Relaxed structures: amorphous Si55H37N8 at 2.044 g/cm³

A learned potential made each cell by melting and quenching, and DFT then relaxed it at 0 K.

A cell of the glass, at a fixed density (H51N11Si76), relaxed in r2SCAN+rVV10:
138
Lattice="12.3877 0 0 0 12.3877 0 0 0 12.3877" pbc="T T T"
Si 5.633 2.679 0.072
N 7.749 8.451 0.067
H 4.119 8.187 0.16
H 5.008 5.679 0.294
Si 9.087 11.714 0.348
Si 12.09 7.715 0.473
H 5.089 12.352 0.69
H 2.032 8.562 0.965
Si 4.903 10.909 0.958
H 8.074 5.671 1.131
Si 0.145 0.805 1.236
Si 11.147 11.392 1.244
H 8.073 12.381 1.216
H 6.237 10.466 1.524
Si 2.089 4.271 1.641
Si 8.333 7.973 1.609
H 9.73 8.467 1.584
Si 4.954 6.087 1.712
H 5.805 7.289 1.829
Si 8.964 2.333 1.915
N 8.258 6.272 1.927
Si 12.214 4.304 2.072
H 8.608 3.75 2.234
Si 5.176 3.05 2.36
Si 11.251 2.233 2.51
Si 2.074 8.526 2.458
Si 1.959 0.262 2.587
Si 2.898 6.296 2.644
Si 3.251 10.662 2.565
N 5.469 4.748 2.715
Si 12.185 8.252 2.844
H 8.237 1.521 2.93
N 7.531 8.798 2.917
Si 2.945 2.439 2.98
Si 7.601 10.513 2.984
H 6.194 2.249 3.086
Si 11.365 10.381 3.292
Si 8.706 5.573 3.427
H 10.014 4.904 3.494
H 5.26 0.231 3.891
H 6.007 10.437 4.233
N 7.551 4.64 4.345
Si 0.218 5.048 4.269
Si 5.965 5.28 4.288
Si 4.715 11.274 4.252
Si 0.497 11.927 4.266
Si 7.396 7.937 4.425
N 8.789 6.961 4.459
H 3.956 8.694 4.465
N 5.949 6.995 4.577
H 8.43 10.393 4.593
Si 11.535 1.427 4.716
Si 2.517 5.308 4.746
H 5.281 2.849 4.919
Si 11.884 7.114 4.9
H 9.271 2.867 5.068
Si 9.894 10.35 5.096
Si 2.464 2.956 5.273
H 5.101 4.867 5.399
Si 4.679 7.848 5.459
H 7.372 8.886 5.545
Si 8.334 3.86 5.633
Si 9.872 0.222 5.719
H 8.467 0.711 5.669
Si 0.142 3.282 5.81
Si 9.741 6.698 5.872
Si 1.343 10.585 5.936
Si 3.532 11.397 6.208
Si 0.949 8.26 6.331
H 5.392 8.792 6.349
Si 5.437 2.811 6.385
N 9.411 5.023 6.454
Si 2.811 6.837 6.461
N 7.17 3.044 6.638
Si 3.628 1.311 6.667
H 7.66 11.086 6.873
Si 9.749 8.804 7.003
N 11.987 3.922 7.385
H 7.316 6.059 7.614
Si 10.298 4.234 7.727
Si 0.117 10.859 7.926
Si 10.498 12.075 7.866
Si 4.634 4.238 8.043
Si 8.596 10.63 7.96
H 7.676 0.943 8.114
Si 7.786 2.421 8.117
N 9.461 2.799 8.217
H 5.398 7.36 8.225
Si 11.741 8.658 8.229
Si 2.703 5.439 8.327
H 4.121 8.996 8.304
Si 3.958 10.471 8.259
H 1.058 1.757 8.384
Si 6.057 6.043 8.4
Si 2.41 1.188 8.677
Si 0.542 4.648 8.706
H 5.436 0.719 8.866
H 10.38 5.158 8.866
Si 10.203 1.531 9.209
Si 1.997 11.292 9.22
H 7.025 2.932 9.281
H 4.82 3.402 9.265
Si 12.087 6.759 9.564
Si 5.365 11.784 9.551
H 3.052 2.009 9.728
H 11.402 2.171 9.788
H 8.528 5.136 9.797
H 6.336 5.915 9.844
H 8.085 7.5 9.899
Si 7.537 11.144 9.983
H 10.454 11.122 10.097
Si 10.584 9.642 10.404
Si 3.071 6.192 10.541
H 0.132 0.364 10.585
H 4.86 9.242 10.562
Si 8.449 6.305 10.707
H 4.459 6.684 10.714
Si 8.739 0.642 10.838
Si 0.531 3.583 10.847
H 4.62 12.049 10.81
Si 1.327 7.648 11.024
Si 1.85 9.992 11.155
H 3.436 3.162 11.324
Si 10.644 6.533 11.433
Si 0.813 1.344 11.486
H 2.252 0.967 11.563
H 8.244 3.656 11.585
H 5.494 3.909 11.642
Si 8.512 9.777 11.603
Si 2.549 4.268 11.735
H 7.407 5.939 11.695
Si 4.057 9.474 11.798
H 4.803 1.611 11.856
Si 7.916 2.336 12.193
H 6.798 8.217 12.186
Si 12.117 9.919 12.15
H 10.209 3.474 12.29
Si 11.301 4.485 12.28

A cell of the glass, at a fixed density (H51N11Si75), relaxed in r2SCAN+rVV10:
137
Lattice="12.338 0 0 0 12.338 0 0 0 12.338" pbc="T T T"
H 7.609 11.436 0.069
N 0.914 4.011 0.172
Si 8.711 8.612 0.217
H 10.004 11.727 0.221
Si 3.244 0.775 0.466
H 0.306 10.438 0.52
Si 8.872 10.857 0.594
H 1.982 9.37 0.7
H 2.804 2.146 0.836
Si 6.163 2.646 0.836
N 12.283 6.592 0.872
Si 6.488 8.857 0.941
H 2.215 12.127 0.893
Si 10.594 6.287 1.011
Si 3.434 6.627 1.1
Si 3.327 8.924 1.122
Si 5.72 6.652 1.248
H 10.94 3.201 1.254
Si 0.078 3.188 1.437
H 4.934 3.322 1.396
N 9.606 7.651 1.364
Si 5.319 0.551 1.522
H 0.518 1.777 1.461
Si 7.987 3.754 1.773
Si 0.352 9.91 1.912
H 10.337 5.376 2.158
Si 0.413 7.576 2.241
H 11.119 0.186 2.297
Si 5.909 10.778 2.401
Si 6.698 5.392 2.889
Si 2.111 6.148 2.918
Si 8.974 10.401 2.861
H 2.505 1.219 2.994
H 4.91 1.188 3.013
Si 11.086 11.21 3.006
Si 9.382 8.089 3.066
Si 3.93 9.895 3.147
Si 0.695 4.303 3.352
H 10.396 2.338 3.542
Si 1.78 10.617 3.582
H 0.212 1.079 3.677
Si 9.015 2.874 3.738
Si 1.579 0.594 3.976
Si 11.389 7.609 4.141
H 1.53 3.364 4.151
Si 7.337 11.314 4.17
Si 8.016 6.622 4.329
Si 5.491 2.046 4.357
Si 5.221 4.344 4.385
Si 7.644 1.235 4.736
Si 11.401 5.362 4.655
Si 2.743 7.013 4.926
Si 0.986 8.772 4.917
Si 4.442 8.539 4.981
Si 9.189 4.746 5.241
Si 11.009 11.501 5.283
H 10.167 0.393 5.454
Si 6.546 7.867 5.698
Si 2.13 1.439 6.032
Si 3.628 5.062 5.998
H 12.265 11.761 6.026
Si 4.408 1.102 6.133
Si 7.438 9.984 6.093
H 4.821 12.008 6.1
Si 9.76 9.836 6.349
H 11.293 2.521 6.538
Si 0.197 5.228 6.639
Si 10.282 7.618 6.593
Si 1.937 3.662 6.717
Si 5.809 4.538 6.721
H 1.498 0.572 7.048
Si 1.259 9.15 7.11
Si 3.6 9.318 7.058
Si 7.855 1.364 7.154
H 8.994 2.316 7.278
H 4.029 10.67 7.494
Si 5.724 2.348 7.64
Si 11.309 3.539 7.645
Si 6.508 6.583 7.656
Si 12.309 7.308 7.723
H 0.595 10.354 7.678
H 9.94 10.404 7.687
Si 9.127 4.407 7.773
H 10.967 12.295 7.903
H 4.201 8.358 8.021
Si 8.798 6.683 8.116
Si 7.076 11.095 8.131
N 8.319 12.33 8.119
H 5.778 11.795 8.304
H 0.965 12.22 8.697
Si 0.978 3.049 8.767
Si 9.887 11.979 8.861
H 3.534 3.76 9.232
H 2.621 10.383 9.206
H 10.483 5.405 9.334
H 3.002 6.22 9.339
H 7.272 10.172 9.262
H 9.919 9.571 9.393
Si 4.49 2.686 9.613
H 8.932 7.021 9.568
Si 1.15 0.96 9.697
N 9.929 10.515 9.747
H 1.303 4.026 9.821
Si 8.184 3.509 9.938
Si 5.957 7.281 9.866
H 6.895 8.429 9.94
H 4.022 11.98 9.894
Si 0.115 7.495 10.011
H 0.305 10.378 10
N 10.141 0.751 10.172
Si 1.695 9.964 10.273
N 1.645 8.243 10.39
Si 3.357 0.834 10.472
Si 2.961 7.125 10.517
H 11.266 3.544 10.643
Si 11.094 5.004 10.607
N 0.213 5.9 10.646
N 4.476 7.947 10.56
H 11.368 8.296 10.645
H 7.528 0.506 10.67
H 10.22 10.549 10.715
Si 8.687 1.438 10.797
Si 6.08 3.568 11
H 4.972 10.54 11.008
Si 11.617 0.773 11.077
H 8.862 8.024 11.208
H 2.163 10.662 11.489
Si 6.545 5.8 11.585
Si 4.826 9.24 11.71
H 1.376 3.43 11.817
Si 8.57 4.728 11.939
N 10.1 5.511 11.92
H 11.832 11.884 11.88
H 11.49 1.897 12.013
N 2.625 6.184 11.952
Si 0.988 5.68 12.154
H 8.849 1.663 12.268

A cell of the glass, at a fixed density (H49N11Si74), relaxed in r2SCAN+rVV10:
134
Lattice="12.2842 0 0 0 12.2842 0 0 0 12.2842" pbc="T T T"
Si 1.125 7.921 0.017
Si 10.626 0.983 0.086
H 8.583 5.493 0.089
H 3.772 6.826 0.143
Si 9.649 11.212 0.132
H 5.316 0.251 0.285
Si 3.883 3.153 0.272
Si 5.161 7.326 0.257
Si 11.097 7.65 0.387
Si 11.506 5.315 0.462
H 7.599 9.477 0.722
N 6.123 5.995 0.751
Si 5.721 4.326 1.065
H 2.2 4.853 1.149
Si 7.811 6.2 1.14
H 8.127 7.633 1.053
N 5.18 8.662 1.35
H 10.92 1.148 1.545
H 2.023 11.674 1.472
Si 1.38 0.727 1.634
Si 6.623 9.548 1.82
H 3.387 10.427 1.94
Si 3.101 2.1 2.143
H 0.34 2.996 2.109
Si 9.306 3.058 2.244
Si 1.902 7.724 2.227
Si 11.474 3.919 2.34
Si 2.558 5.504 2.447
H 4.052 5.605 2.392
Si 10.486 8.576 2.426
Si 3.872 9.106 2.433
H 0.443 10.47 2.355
Si 9.769 10.79 2.393
Si 6.359 11.805 2.564
Si 8.389 5.015 3.037
H 9.486 7.628 2.973
H 7.216 8.842 2.992
N 0.455 0.605 3.143
Si 4.379 0.503 3.237
Si 7.903 1.288 3.152
Si 11.869 11.376 3.182
Si 6.228 4.327 3.381
H 8.681 10.893 3.431
H 11.785 4.666 3.59
Si 0.098 8.184 3.711
Si 2.645 3.596 3.841
H 3.184 7.01 4.04
H 8.609 0.714 4.325
Si 5.839 2.066 4.277
H 11.212 2.309 4.356
Si 0.246 1.658 4.529
H 8.746 9.175 4.551
Si 4.854 9.618 4.569
H 11.792 10.89 4.577
Si 3.071 11.121 4.797
Si 6.703 11.071 4.778
N 1.437 2.877 4.872
Si 9.181 5.928 5.006
H 10.004 0.357 5.222
Si 5.702 5.638 5.25
Si 11.417 6.712 5.275
Si 1.374 9.415 5.253
Si 4.435 3.733 5.392
Si 2.683 7.424 5.391
Si 8.64 8.157 5.608
N 0.083 0.73 5.962
Si 4.861 7.713 5.961
Si 5.801 0.553 6.064
Si 1.114 5.964 6.175
H 7.331 8.251 6.29
Si 10.823 0.152 6.43
H 10.387 3.192 6.394
Si 1.453 3.736 6.41
H 0.907 0.51 6.513
Si 7.58 5.043 6.522
H 10.797 10.998 6.756
Si 3.649 12.16 6.776
Si 10.529 8.135 6.943
H 7.029 10.16 6.994
H 0.388 3.122 7.232
H 10.246 5.129 7.396
H 5.276 7.95 7.369
Si 0.283 9.195 7.36
Si 3.539 3.527 7.482
H 7.48 6.129 7.56
N 10.185 1.008 7.778
Si 10.107 2.752 7.795
Si 6.71 1.08 8.116
Si 7.787 3.225 8.064
Si 1.308 7.214 8.127
Si 10.193 6.291 8.344
H 0.42 10.348 8.291
Si 2.882 1.528 8.375
Si 7.158 10.398 8.44
H 2.702 7.414 8.611
N 7.741 12.026 8.665
Si 4.261 11.08 8.752
Si 9.358 0.197 9.049
H 4.332 6.236 9.046
H 8.125 9.454 9.041
N 5.604 10.035 9.121
Si 11.707 3.587 9.324
Si 4.437 4.771 9.287
H 3.007 10.491 9.305
Si 12.256 5.867 9.4
Si 4.808 0.915 9.498
N 10.268 11.151 9.522
H 9.914 10.218 9.66
H 11.26 11.231 9.738
H 10.218 8.495 9.841
Si 6.812 4.36 9.893
Si 1.316 2.351 10.008
H 9.234 1.269 10.077
Si 8.75 5.829 10.107
H 6.029 7.417 10.305
H 1.642 11.413 10.401
Si 2.69 4.131 10.834
Si 5.507 9.673 10.817
N 0.756 11.57 10.873
Si 9.487 7.882 10.994
Si 10.272 4.292 11.066
N 5.739 7.998 11.082
H 4.172 10.096 11.309
Si 1.096 5.779 11.433
H 8.424 8.847 11.356
H 0.538 10.742 11.419
H 1.737 9.038 11.52
H 6.506 10.515 11.512
Si 0.548 0.833 11.662
Si 5.201 1.436 11.674
H 8.337 11.186 11.737
Si 6.923 2.969 11.823
H 10.582 10.164 11.918
Si 9.139 2.711 12.248

A cell of the glass, at a fixed density (H51N11Si75), relaxed in r2SCAN+rVV10:
137
Lattice="12.338 0 0 0 12.338 0 0 0 12.338" pbc="T T T"
Si 9.52 10.193 0.086
H 0.773 4.425 0.196
Si 1.946 3.514 0.255
N 10.031 1.281 0.409
Si 4.493 1.364 0.407
H 11.647 7.811 0.433
Si 7.396 3.625 0.49
Si 10.331 3.014 0.573
N 7.452 0.341 0.669
H 5.991 8.223 0.679
H 11.7 10.665 0.672
Si 6.765 11.095 0.659
H 4.037 12.335 0.785
N 8.059 10.008 0.961
N 10.779 10.897 1.045
H 3.691 2.259 1.333
N 8.948 3.879 1.314
Si 5.503 6.945 1.277
Si 6.534 1.637 1.355
N 3.769 7.187 1.463
Si 10.604 0.171 1.639
H 11.936 5.739 1.648
Si 11.673 7.199 1.784
H 7.984 9.381 1.751
H 5.815 10.995 1.794
H 4.438 4.515 1.855
H 1.668 9.217 1.921
Si 1.212 12.214 1.977
H 8.621 7.035 2.135
H 2.387 0.739 2.215
N 12.119 0.824 2.166
Si 3.145 3.845 2.211
Si 11.756 2.518 2.55
H 4.181 9.349 2.507
H 9.595 0.151 2.704
H 2.414 5.264 2.786
Si 2.98 6.812 2.943
Si 9.718 7.635 2.941
Si 1.119 8.203 2.867
H 9.542 9.115 2.876
Si 8.892 4.383 2.987
H 1.197 11.098 2.954
H 10.427 2.299 3.218
H 10.06 5.291 3.157
H 3.903 11.629 3.206
N 7.298 5.034 3.347
Si 6.445 6.567 3.401
Si 5.928 1.709 3.623
H 7.428 10.294 3.646
Si 4.272 10.264 3.668
H 7.279 7.718 3.851
Si 3.83 2.594 4.019
H 1.501 0.343 4.22
H 0.845 8.85 4.168
H 9.528 11.749 4.418
Si 6.74 3.748 4.464
H 3.206 9.844 4.621
H 11.686 10.683 4.597
Si 0.478 3.233 4.656
Si 6.369 10.401 4.685
H 8.923 1.549 4.785
Si 4.458 6.567 4.763
Si 2.048 1.533 4.925
Si 8.825 3.018 4.981
H 2.186 5.861 4.995
H 11.607 7.549 4.996
Si 10.142 7.401 5.224
Si 4.718 4.318 5.37
Si 10.474 11.117 5.361
Si 6.177 0.24 5.456
H 7.088 5.639 5.607
H 1.686 10.911 5.688
Si 1.28 5.153 5.955
H 0.845 8.219 6.192
H 7.374 0.628 6.353
Si 9.475 9.304 6.384
Si 11.741 2.391 6.51
Si 7.173 9.536 6.702
N 1.86 11.06 6.687
Si 3.967 7.818 6.808
Si 9.931 3.718 6.907
Si 10.84 0.32 7.03
Si 2.4 0.542 6.999
Si 7.433 5.871 7.027
Si 9.75 5.997 7.016
Si 0.405 7.132 7.159
H 0.995 10.793 7.171
H 4.962 2.153 7.345
Si 4.621 12.17 7.276
Si 3.388 10.126 7.366
Si 4.817 3.631 7.581
H 6.996 10.733 7.592
Si 2.482 4.038 7.724
Si 6.129 7.669 7.672
Si 8.729 0.64 8.062
Si 1.122 2.185 8.073
H 11.835 9.635 8.208
Si 2.365 7.262 8.475
Si 10.406 9.263 8.52
Si 6.899 4.265 8.621
Si 8.957 2.877 8.848
Si 10.649 6.918 8.956
Si 11.683 12.151 9.179
N 6.185 7.558 9.425
Si 2.498 9.414 9.439
H 7.91 9.517 9.357
Si 5.31 0.327 9.515
H 6.623 1.03 9.511
Si 2.132 5.282 9.644
Si 9.584 11.327 9.555
Si 12.295 1.858 10.034
Si 12.102 5.464 10.177
Si 6.808 6.057 10.152
Si 6.819 8.971 10.213
Si 0.592 10.508 10.254
Si 3.903 1.929 10.579
Si 10.721 3.531 10.556
H 8.344 1.429 10.732
Si 9.036 6.369 10.745
H 11.952 9.456 10.686
Si 5.559 10.774 10.987
Si 3.696 4.242 11.145
H 9.296 4.941 11.14
N 9.032 11.345 11.217
H 3.874 7.113 11.255
Si 1.776 1.444 11.404
H 7.473 8.477 11.438
H 7.814 3.13 11.488
H 12.093 6.166 11.491
Si 3.435 10.032 11.527
H 10.035 8.978 11.784
Si 8.717 0.592 11.863
Si 5.763 5.224 12.051
H 9.166 7.031 12.077
Si 1.669 11.516 12.096
H 1.68 7.5 12.201
Si 3.124 7.843 12.313

A cell of the glass, at a fixed density (H51N11Si76), relaxed in r2SCAN+rVV10:
138
Lattice="12.3877 0 0 0 12.3877 0 0 0 12.3877" pbc="T T T"
H 7.58 1.588 0.004
N 0.059 6.094 0.155
Si 5.715 6.731 0.26
Si 8.846 6.073 0.416
H 1.967 3.676 0.476
Si 6.945 4.839 0.617
Si 12.271 11.775 0.844
H 11.337 0.529 0.932
Si 7 9.429 0.902
H 10.153 4.079 1.158
N 11.28 8.393 1.268
Si 6.277 11.649 1.345
N 6.035 8.036 1.384
Si 3.61 5.418 1.474
Si 2.094 12.188 1.478
Si 9.879 2.684 1.558
H 8.326 9.295 1.551
H 0.176 4.071 1.773
Si 0.462 5.514 1.775
Si 4.391 3.194 1.937
H 11.181 2.179 2.034
N 9.424 6.296 1.993
Si 11.311 9.988 1.993
H 9.345 12.304 2.129
N 2.115 5.786 2.253
Si 3.144 10.239 2.296
H 9.905 10.368 2.267
H 4.582 6.146 2.359
Si 10.668 7.333 2.491
Si 7.963 0.194 2.624
H 9.291 5.512 2.622
Si 6.478 3.899 2.701
Si 3.336 1.246 2.899
N 11.943 6.307 3.06
Si 6.005 7.836 3.121
Si 4.732 11.727 3.143
Si 8.188 2.438 3.186
H 10.904 0.638 3.27
H 10.089 8.188 3.538
H 0.162 2.818 3.565
H 4.647 8.106 3.672
H 6.864 8.941 3.657
Si 2.453 5.611 3.98
H 3.739 4.863 4.124
Si 6.731 5.813 4.061
Si 12.236 9.81 4.089
N 11.216 0.666 4.235
Si 2.111 9.538 4.303
H 8.19 5.876 4.363
H 1.443 4.663 4.541
Si 0.039 1.824 4.654
Si 11.573 5.846 4.72
Si 7.703 11.773 4.797
Si 2.204 0.997 4.935
H 11.486 4.38 4.875
H 10.176 6.326 4.944
H 11.631 8.7 4.87
H 8.221 10.39 4.898
Si 11.232 11.588 5.146
Si 2.447 7.506 5.376
Si 8.403 2.204 5.522
H 9.044 8.501 5.546
H 9.949 10.955 5.475
Si 5.457 11.567 5.481
N 8.568 0.493 5.852
H 12.03 2.496 5.919
Si 2.316 11.207 5.976
H 9.572 2.927 6.081
Si 5.858 6.074 6.2
Si 0.456 6.88 6.434
N 9.129 8.657 6.542
Si 4.304 7.67 6.815
Si 5.701 9.573 6.804
H 12.043 8.031 6.909
H 10.029 8.339 6.885
Si 2.829 1.818 6.991
Si 6.522 2.627 6.977
Si 0.248 11.685 6.955
Si 4.955 0.887 7.198
H 7.477 11.218 7.407
H 12.114 4.137 7.526
H 9.598 4.333 7.454
Si 5.141 4.415 7.549
Si 8.458 12.338 7.514
Si 7.764 8.702 7.581
Si 2.854 3.989 7.738
H 12.236 10.509 7.768
Si 0.749 5.122 7.977
Si 7.313 6.42 7.99
Si 1.018 1.093 8.268
Si 2.882 10.733 8.302
H 0.061 2.189 8.591
H 11.215 6.976 8.616
Si 8.937 4.867 8.677
H 0.376 8.599 8.67
Si 7.545 1.617 8.796
H 8.137 9.42 8.833
H 10.385 10.1 8.807
Si 5.148 10.506 8.862
H 11.181 0.024 9.04
Si 9.999 11.513 9.046
Si 3.475 7.395 9.062
Si 1.74 8.832 9.194
Si 5.792 0.247 9.457
H 10.38 2.813 9.62
N 0.802 5.07 9.744
Si 5.836 5.166 9.676
Si 10.424 6.319 9.698
Si 1.884 12.132 9.908
Si 2.287 4.154 9.995
Si 8.925 2.892 10.096
H 9.581 7.395 10.248
H 7.873 7.734 10.446
Si 4.787 8.842 10.387
Si 6.465 7.322 10.502
H 11.467 10.404 10.476
Si 3.807 5.731 10.659
Si 12.01 5.22 11.036
Si 6.64 3.566 11.096
H 11.317 7.941 11.094
Si 0.284 10.976 11.118
H 7.644 11.491 11.117
Si 9.114 11.737 11.222
H 11.715 3.845 11.513
Si 1.506 9.053 11.514
Si 5.293 0.349 11.814
Si 2.381 2.743 11.764
H 7.183 9.343 11.822
Si 3.217 11.852 11.838
H 1.391 1.636 11.874
H 9.76 5.363 11.86
Si 9.038 1.573 12.028
Si 4.73 2.535 12.112
H 9.624 10.643 12.104
N 4.011 6.206 12.349
H 8.722 7.446 12.277
Si 12.161 7.8 12.301
Si 3.56 9.591 12.344

A cell of the glass, at a fixed density (H51N11Si76), relaxed in r2SCAN+rVV10:
138
Lattice="12.3877 0 0 0 12.3877 0 0 0 12.3877" pbc="T T T"
Si 6.72 9.518 0.011
Si 10.1 1.68 0.137
Si 3.49 11.398 0.074
N 9.947 8.339 0.213
H 3.14 3.81 0.344
H 2.351 6.044 0.516
H 3.678 8.162 0.46
H 9.855 9.296 0.538
Si 1.268 0.137 0.585
Si 6.588 2.623 0.621
Si 7.813 11.489 0.668
Si 0.609 8.362 0.876
Si 0.017 2.146 0.998
H 10.949 11.086 1.135
H 9.616 6.221 1.155
H 4.984 5.841 1.265
H 1.105 7.049 1.336
Si 9.906 12.117 1.423
H 11.447 4.686 1.525
N 5.849 9.292 1.512
Si 8.76 3.086 1.585
N 5.391 6.632 1.752
Si 4.625 8.17 1.795
Si 10.064 5.05 1.919
Si 4.424 12.009 2.134
Si 5.055 1.851 2.303
Si 6.323 10.782 2.317
H 3.059 5.784 2.481
Si 0.868 11.515 2.749
H 10.766 9.316 2.819
Si 12.236 9.407 2.785
H 9.052 7.903 2.941
Si 0.853 2.66 3.058
Si 3.157 2.765 3.326
Si 6.063 6.431 3.332
H 0.778 6.462 3.282
H 10.969 3.218 3.486
H 0.549 4.043 3.528
N 10.265 5.61 3.581
N 7.623 5.85 3.572
Si 3.187 8.691 3.599
H 6.945 10.394 3.604
Si 9.996 0.341 3.697
Si 3.396 5.032 3.708
Si 2.968 11.044 3.667
Si 8.619 2.218 3.803
H 6.106 7.839 3.811
H 7.714 4.876 3.85
Si 9.037 6.776 3.896
Si 1.017 7.761 3.953
Si 12.279 0.777 4.101
H 9.431 9.676 4.096
Si 6.457 1.468 4.15
N 5.03 5.399 4.205
H 6.546 12.384 4.359
Si 10.523 4.19 4.516
H 2.472 5.545 4.756
H 4.029 8.26 4.751
Si 9.38 10.862 4.981
N 9.079 3.402 5.051
H 9.127 7.301 5.28
H 0.259 0.503 5.524
Si 3.218 1.928 5.498
H 0.805 3.86 5.533
H 6.095 10.533 5.505
H 11.467 4.345 5.617
H 1.417 10.474 5.653
Si 3.452 12.042 5.714
Si 5.412 4.798 5.792
Si 5.416 2.449 5.958
H 4.895 11.906 6.018
Si 7.41 10.371 6.148
Si 0.702 7.561 6.231
H 7.607 8.892 6.269
H 5.518 7.889 6.514
Si 1.696 3.311 6.559
H 10.252 5.814 6.594
Si 8.53 3.369 6.7
Si 0.606 9.836 6.718
H 3.977 9.75 6.728
H 7.833 2.063 6.77
Si 10.781 10.586 6.816
Si 3.427 4.788 6.945
H 2.753 11.599 6.939
H 11.648 1.57 7.32
H 5.838 1.914 7.273
Si 7.162 5.198 7.292
Si 11.216 6.676 7.32
Si 4.373 8.437 7.291
Si 2.628 6.898 7.377
N 9.754 3.256 7.893
H 3.858 1.455 8.047
Si 10.289 8.684 8.043
H 1.2 0.445 8.074
Si 10.608 1.828 8.365
N 4.093 3.981 8.371
Si 7.555 11.133 8.362
Si 9.741 12.029 8.408
H 9.809 4.022 8.554
Si 0.807 3.312 8.714
Si 5.637 4.509 8.949
Si 1.32 9.948 8.931
Si 12.278 5.498 9.039
Si 7.719 6.736 9.068
Si 8.285 8.996 9.146
Si 1.747 12.19 9.312
Si 3.913 0.787 9.368
Si 2.906 3.726 9.558
Si 1.956 6.421 9.587
Si 4.793 8.585 9.557
H 6.162 3.432 9.85
Si 11.652 9.249 9.822
Si 6.099 12.313 9.867
Si 5.672 6.501 10.151
Si 2.593 8.52 10.202
Si 11.726 2.244 10.381
H 8.448 4.006 10.428
Si 10.701 11.258 10.388
N 3.634 2.289 10.512
N 2.864 5.176 10.512
H 8.634 9.146 10.583
Si 8.819 5.425 10.714
Si 0.149 0.163 10.942
H 4.531 2.56 10.942
Si 5.203 10.479 10.915
Si 11.122 5.634 11.063
H 3.035 1.99 11.292
H 9.668 11.13 11.456
Si 7.472 0.932 11.59
H 5.712 6.328 11.625
Si 11.348 7.897 11.698
Si 0.078 3.91 11.904
H 8.104 5.808 11.963
H 7.228 8.19 11.966
Si 2.239 4.823 12.092
H 5.965 3.776 12.273
H 9.04 7.969 12.35
Si 2.51 9.3 12.377
